Relaxed crystal structures

Ba3SrMg2Te2O12 (R3m), relaxed in HSE06:
{"group": "R3m", "cell": {"a": 5.709, "c": 27.946}, "sites": [["Ba", "3a", 0, 0, 0], ["Ba", "3a", 0, 0, 0.2494], ["Ba", "3a", 0, 0, 0.4991], ["Sr", "3a", 0, 0, 0.7498], ["Mg", "3a", 0, 0, 0.1241], ["Mg", "3a", 0, 0, 0.625], ["Te", "3a", 0, 0, 0.3752], ["Te", "3a", 0, 0, 0.8738], ["O", "9b", 0.1574, 0.8426, 0.8336], ["O", "9b", 0.1601, 0.8399, 0.336], ["O", "9b", 0.1745, 0.8255, 0.0813], ["O", "9b", 0.1747, 0.8253, 0.5805]]}

BaSrMg4Sb4 (P-3m1), relaxed in HSE06:
{"group": "P-3m1", "cell": {"a": 4.754, "c": 16.012}, "sites": [["Ba", "1a", 0, 0, 0], ["Sr", "1b", 0, 0, 0.5], ["Mg", "2d", "1/3", "2/3", 0.3189], ["Mg", "2d", "1/3", "2/3", 0.807], ["Sb", "2d", "1/3", "2/3", 0.1378], ["Sb", "2d", "1/3", "2/3", 0.6257]]}

BaMg2Bi2 (P-3m1), relaxed in HSE06:
{"group": "P-3m1", "cell": {"a": 4.878, "c": 8.293}, "sites": [["Ba", "1a", 0, 0, 0], ["Mg", "2d", "1/3", "2/3", 0.6223], ["Bi", "2d", "1/3", "2/3", 0.2651]]}

BaMg2BiSb (P3m1), relaxed in HSE06:
{"group": "P3m1", "cell": {"a": 4.829, "c": 8.235}, "sites": [["Ba", "1a", 0, 0, 0], ["Mg", "1b", "1/3", "2/3", 0.6166], ["Mg", "1c", "2/3", "1/3", 0.3707], ["Sb", "1b", "1/3", "2/3", 0.2648], ["Bi", "1c", "2/3", "1/3", 0.731]]}

Ba2Mg4Bi3Sb (P3m1), relaxed in HSE06:
{"group": "P3m1", "cell": {"a": 4.854, "c": 16.511}, "sites": [["Ba", "1a", 0, 0, 0], ["Ba", "1a", 0, 0, 0.4967], ["Mg", "1b", "1/3", "2/3", 0.3065], ["Mg", "1c", "2/3", "1/3", 0.1839], ["Mg", "1b", "1/3", "2/3", 0.8096], ["Mg", "1c", "2/3", "1/3", 0.6871], ["Sb", "1b", "1/3", "2/3", 0.1313], ["Bi", "1c", "2/3", "1/3", 0.3633], ["Bi", "1b", "1/3", "2/3", 0.6302], ["Bi", "1c", "2/3", "1/3", 0.8665]]}

Ba3Mg6Bi5Sb (P3m1), relaxed in HSE06:
{"group": "P3m1", "cell": {"a": 4.861, "c": 24.801}, "sites": [["Ba", "1a", 0, 0, 0], ["Ba", "1a", 0, 0, 0.3304], ["Ba", "1a", 0, 0, 0.6652], ["Mg", "1b", "1/3", "2/3", 0.204], ["Mg", "1c", "2/3", "1/3", 0.1223], ["Mg", "1b", "1/3", "2/3", 0.5386], ["Mg", "1c", "2/3", "1/3", 0.457], ["Mg", "1b", "1/3", "2/3", 0.8734], ["Mg", "1c", "2/3", "1/3", 0.7918], ["Sb", "1b", "1/3", "2/3", 0.0872], ["Bi", "1c", "2/3", "1/3", 0.2418], ["Bi", "1b", "1/3", "2/3", 0.4191], ["Bi", "1c", "2/3", "1/3", 0.5765], ["Bi", "1b", "1/3", "2/3", 0.7539], ["Bi", "1c", "2/3", "1/3", 0.9113]]}

Ba3Mg6Bi5Sb (P31m), relaxed in HSE06:
{"group": "P31m", "cell": {"a": 8.421, "c": 8.27}, "sites": [["Ba", "3c", 0.331, 0, 0], ["Mg", "1a", 0, 0, 0.3806], ["Mg", "2b", "1/3", "2/3", 0.3791], ["Mg", "3c", 0.6708, 0, 0.6246], ["Bi", "2b", "1/3", "2/3", 0.7367], ["Bi", "3c", 0.6665, 0, 0.2661], ["Sb", "1a", 0, 0, 0.7326]]}

Ba3Mg6Bi5Sb (Pnma), relaxed in HSE06:
{"group": "Pnma", "cell": {"a": 11.461, "b": 14.249, "c": 12.194}, "sites": [["Ba", "4c", 0.2558, 0.25, 0.3129], ["Ba", "8d", 0.2522, 0.5845, 0.3148], ["Mg", "4c", 0.0473, 0.25, 0.5972], ["Mg", "8d", 0.0516, 0.5856, 0.5987], ["Mg", "4c", 0.0894, 0.25, 0.0455], ["Mg", "8d", 0.0848, 0.5838, 0.0457], ["Bi", "4c", 0.4805, 0.25, 0.6732], ["Bi", "8d", 0.4774, 0.5837, 0.6732], ["Sb", "4c", 0.3335, 0.25, 0.0259], ["Bi", "8d", 0.3333, 0.583, 0.0261]]}
